Relaxed structures: LaPdIn4Ga2

In LaPdIn4Ga2, one In atom in 16 was replaced by Mg or Cd. All runs used one cell of 32 atoms, in which the atoms and the lattice relaxed.

LaPdIn4Ga2 (P4/mmm), relaxed in r2SCAN (our DFT code):
{"group": "P4/mmm", "cell": {"a": 4.598, "c": 8.612}, "sites": [["Ga", "2h", 0.5, 0.5, 0.1388], ["In", "4i", 0, 0.5, 0.323], ["La", "1a", 0, 0, 0], ["Pd", "1b", 0, 0, 0.5]]}

LaPdIn4Ga2 (P4/mmm), relaxed in PBEsol (our DFT code):
{"group": "P4/mmm", "cell": {"a": 4.556, "c": 8.559}, "sites": [["Ga", "2h", 0.5, 0.5, 0.1385], ["In", "4i", 0, 0.5, 0.3222], ["La", "1a", 0, 0, 0], ["Pd", "1b", 0, 0, 0.5]]}

LaPdIn4Ga2 (P4/mmm), relaxed in SG4 (VASP):
{"group": "P4/mmm", "cell": {"a": 4.555, "c": 8.595}, "sites": [["Ga", "2h", 0.5, 0.5, 0.1382], ["In", "4i", 0, 0.5, 0.3225], ["La", "1a", 0, 0, 0], ["Pd", "1b", 0, 0, 0.5]]}

LaPdIn4Ga2 (P4/mmm), relaxed in HSE06 (our DFT code):
{"group": "P4/mmm", "cell": {"a": 4.592, "c": 8.646}, "sites": [["Ga", "2h", 0.5, 0.5, 0.1388], ["In", "4i", 0, 0.5, 0.3235], ["La", "1a", 0, 0, 0], ["Pd", "1b", 0, 0, 0.5]]}

Mg substituting for In in LaPdIn4Ga2 (P4/mmm), 1 in 16, relaxed in r2SCAN (our DFT code):
32
Lattice="0 9.1333 0 -9.141 0 0 4.5705 4.5666 8.6739" pbc="T T T"
La -4.57 0.002 0.004
La -4.57 4.564 0.004
Ga -6.946 2.283 1.201
Ga -2.195 2.283 1.201
Ga -6.859 6.85 1.209
Ga -2.282 6.85 1.209
In -4.57 2.283 2.732
In -6.897 4.531 2.794
In -2.244 4.531 2.794
In -4.57 6.85 2.786
In 0 6.85 2.823
In -6.897 9.169 2.794
In -2.244 9.169 2.794
Mg 0 2.283 2.916
Pd -4.57 4.559 4.298
Pd -4.57 9.14 4.298
Pd 0 4.577 4.37
Pd 0 9.123 4.37
In -4.57 6.85 5.845
In -4.57 11.417 5.842
In -2.295 4.564 5.863
In 2.295 4.564 5.863
In 0 6.85 5.905
In -2.295 9.136 5.863
In 2.295 9.136 5.863
In 0 11.417 5.878
Ga -2.284 6.85 7.482
Ga 2.284 6.85 7.482
Ga -2.28 11.417 7.484
Ga 2.28 11.417 7.484
La -4.57 4.56 8.664
La -4.57 9.14 8.664

Mg substituting for In in LaPdIn4Ga2 (P4/mmm), 1 in 16, relaxed in PBEsol (our DFT code):
32
Lattice="0 9.0615 0 -9.0664 0 0 4.5332 4.5307 8.6115" pbc="T T T"
La -4.533 0.002 0.002
La -4.533 4.529 0.002
Ga -6.897 2.265 1.193
Ga -2.169 2.265 1.193
Ga -6.806 6.796 1.198
Ga -2.261 6.796 1.198
In -4.533 2.265 2.697
In -6.841 4.498 2.767
In -2.225 4.498 2.767
In -4.533 6.796 2.755
In 0 6.796 2.797
In -6.841 9.094 2.767
In -2.225 9.094 2.767
Mg 0 2.265 2.898
Pd -4.533 4.523 4.263
Pd 0 4.545 4.344
Pd 0 9.048 4.344
Pd -4.533 9.069 4.263
In -2.279 4.529 5.83
In 2.279 4.529 5.83
In -4.533 6.796 5.809
In -2.279 9.063 5.83
In 2.279 9.063 5.83
In -4.533 11.327 5.802
In 0 11.327 5.847
In 0 6.796 5.876
Ga -2.268 6.796 7.431
Ga 2.268 6.796 7.431
Ga -2.265 11.327 7.43
Ga 2.265 11.327 7.43
La -4.533 9.071 8.597
La -4.533 13.582 8.597

Mg substituting for In in LaPdIn4Ga2 (P4/mmm), 1 in 16, relaxed in SG4 (VASP):
32
Lattice="0 9.0419 0 -9.0457 0 0 4.5228 4.521 8.6306" pbc="T T T"
La -4.523 0.002 0
La -4.523 4.519 0
Ga -6.877 2.26 1.195
Ga -2.169 2.26 1.195
Ga -6.79 6.781 1.198
Ga -2.256 6.781 1.198
In -4.523 2.26 2.709
In -6.823 4.489 2.775
In -2.222 4.489 2.775
In -4.523 6.781 2.764
In 0 6.781 2.803
In -6.823 9.074 2.775
In -2.222 9.074 2.775
Mg 0 2.26 2.899
Pd -4.523 4.515 4.275
Pd -4.523 9.048 4.275
Pd 0 4.536 4.352
Pd 0 9.027 4.352
In -2.272 4.52 5.841
In 2.272 4.52 5.841
In -4.523 6.781 5.823
In -2.272 9.043 5.841
In 2.272 9.043 5.841
In -4.523 11.302 5.816
In 0 6.781 5.886
In 0 11.302 5.855
Ga -2.259 11.302 7.448
Ga 2.259 11.302 7.448
Ga -2.263 6.781 7.451
Ga 2.263 6.781 7.451
La -4.523 9.053 8.616
La -4.523 13.552 8.616

Mg substituting for In in LaPdIn4Ga2 (P4/mmm), 1 in 16, relaxed in HSE06 (our DFT code):
32
Lattice="0 9.1291 0 -9.1393 0 0 4.5696 4.5645 8.701" pbc="T T T"
La -4.57 0.002 0.004
La -4.57 4.562 0.004
Ga -6.942 2.282 1.206
Ga -2.197 2.282 1.206
Ga -6.858 6.847 1.214
Ga -2.281 6.847 1.214
In -4.57 2.282 2.746
In -6.893 4.53 2.807
In -2.246 4.53 2.807
In -4.57 6.847 2.8
In 0 6.847 2.838
In -6.893 9.163 2.807
In -2.246 9.163 2.807
Mg 0 2.282 2.928
Pd -4.57 4.558 4.312
Pd -4.57 9.136 4.312
Pd 0 4.573 4.381
Pd 0 9.121 4.381
In -2.293 4.561 5.876
In 2.293 4.561 5.876
In -4.57 6.847 5.86
In 0 6.847 5.918
In -2.293 9.133 5.876
In 2.293 9.133 5.876
In -4.57 11.411 5.857
In 0 11.411 5.894
Ga -2.283 6.847 7.504
Ga 2.283 6.847 7.504
Ga -2.28 11.411 7.506
Ga 2.28 11.411 7.506
La -4.57 9.136 8.696
La -4.57 13.687 8.696

Cd substituting for In in LaPdIn4Ga2 (P4/mmm), 1 in 16, relaxed in r2SCAN (our DFT code):
32
Lattice="0 9.1645 0 -9.1517 0 0 4.5758 4.5822 8.6536" pbc="T T T"
Ga -6.901 2.291 1.205
Ga -2.25 2.291 1.205
Ga -6.864 6.873 1.2
Ga -2.287 6.873 1.2
In -4.576 2.291 2.765
Cd 0 2.291 2.793
In -6.894 4.561 2.797
In -2.257 4.561 2.797
In -4.576 6.873 2.786
In 0 6.873 2.801
In -6.894 9.186 2.797
In -2.257 9.186 2.797
Pd -4.576 4.578 4.305
Pd -4.576 9.169 4.305
Pd 0 4.621 4.365
Pd 0 9.126 4.365
In -4.576 6.873 5.84
In -4.576 11.456 5.845
In 0 11.456 5.806
In -2.297 4.584 5.86
In 2.297 4.584 5.86
In 0 6.873 5.894
In -2.297 9.163 5.86
In 2.297 9.163 5.86
Ga -2.294 6.873 7.469
Ga 2.294 6.873 7.469
Ga -2.27 11.456 7.456
Ga 2.27 11.456 7.456
La 0 4.583 8.651
La 0 9.163 8.651
La 4.576 9.172 8.652
La 4.576 13.739 8.652

Cd substituting for In in LaPdIn4Ga2 (P4/mmm), 1 in 16, relaxed in PBEsol (our DFT code):
32
Lattice="0 9.0891 0 -9.0739 0 0 4.537 4.5445 8.5901" pbc="T T T"
Ga -6.851 2.272 1.197
Ga -2.223 2.272 1.197
Ga -6.808 6.817 1.189
Ga -2.266 6.817 1.189
In -4.537 2.272 2.732
Cd 0 2.272 2.768
In -6.837 4.524 2.77
In -2.237 4.524 2.77
In -4.537 6.817 2.756
In 0 6.817 2.775
In -6.837 9.11 2.77
In -2.237 9.11 2.77
Pd -4.537 4.54 4.271
Pd 0 4.582 4.333
Pd -4.537 9.094 4.271
Pd 0 9.051 4.333
In -2.278 4.547 5.825
In 2.278 4.547 5.825
In -4.537 6.817 5.803
In -2.278 9.087 5.825
In 2.278 9.087 5.825
In -4.537 11.361 5.808
In 0 11.361 5.768
In 0 6.817 5.861
Ga -2.277 6.817 7.416
Ga 2.277 6.817 7.416
Ga -2.25 11.361 7.401
Ga 2.25 11.361 7.401
La 0 4.547 8.589
La -4.537 9.097 8.588
La 0 9.087 8.589
La -4.537 13.626 8.588

Cd substituting for In in LaPdIn4Ga2 (P4/mmm), 1 in 16, relaxed in SG4 (VASP):
32
Lattice="0 9.0715 0 -9.0557 0 0 4.5279 4.5357 8.6144" pbc="T T T"
La -4.528 0.002 -0.001
La -4.528 4.534 -0.001
Ga -6.833 2.268 1.197
Ga -2.223 2.268 1.197
Ga -6.795 6.804 1.191
Ga -2.261 6.804 1.191
In -4.528 2.268 2.744
Cd 0 2.268 2.773
In -6.823 4.515 2.78
In -2.233 4.515 2.78
In -4.528 6.804 2.766
In 0 6.804 2.785
In -6.823 9.092 2.78
In -2.233 9.092 2.78
Pd -4.528 4.531 4.284
Pd 0 4.573 4.345
Pd 0 9.034 4.345
Pd -4.528 9.076 4.284
In -2.273 4.538 5.84
In 2.273 4.538 5.84
In -4.528 6.804 5.818
In -2.273 9.069 5.84
In 2.273 9.069 5.84
In -4.528 11.339 5.824
In 0 11.339 5.785
In 0 6.804 5.876
Ga -2.273 6.804 7.439
Ga 2.273 6.804 7.439
Ga -2.247 11.339 7.425
Ga 2.247 11.339 7.425
La -4.528 9.08 8.61
La -4.528 13.599 8.61

Cd substituting for In in LaPdIn4Ga2 (P4/mmm), 1 in 16, relaxed in HSE06 (our DFT code):
32
Lattice="0 9.1612 0 -9.1482 0 0 4.5741 4.5806 8.6822" pbc="T T T"
La 0 4.59 0
La 0 9.152 0
Ga -6.896 2.29 1.209
Ga -2.252 2.29 1.209
Ga -6.863 6.871 1.206
Ga -2.285 6.871 1.206
In -4.574 2.29 2.777
Cd 0 2.29 2.805
In -6.892 4.559 2.811
In -2.256 4.559 2.811
In -4.574 6.871 2.799
In 0 6.871 2.818
In -6.892 9.182 2.811
In -2.256 9.182 2.811
Pd -4.574 4.576 4.319
Pd -4.574 9.166 4.319
Pd 0 4.62 4.381
Pd 0 9.122 4.381
In 0 11.452 5.822
In -2.296 4.582 5.874
In 2.296 4.582 5.874
In -4.574 6.871 5.853
In 0 6.871 5.911
In -2.296 9.16 5.874
In 2.296 9.16 5.874
In -4.574 11.452 5.86
Ga -2.294 6.871 7.491
Ga 2.294 6.871 7.491
Ga -2.269 11.452 7.48
Ga 2.269 11.452 7.48
La 0 4.582 8.678
La 0 9.16 8.678
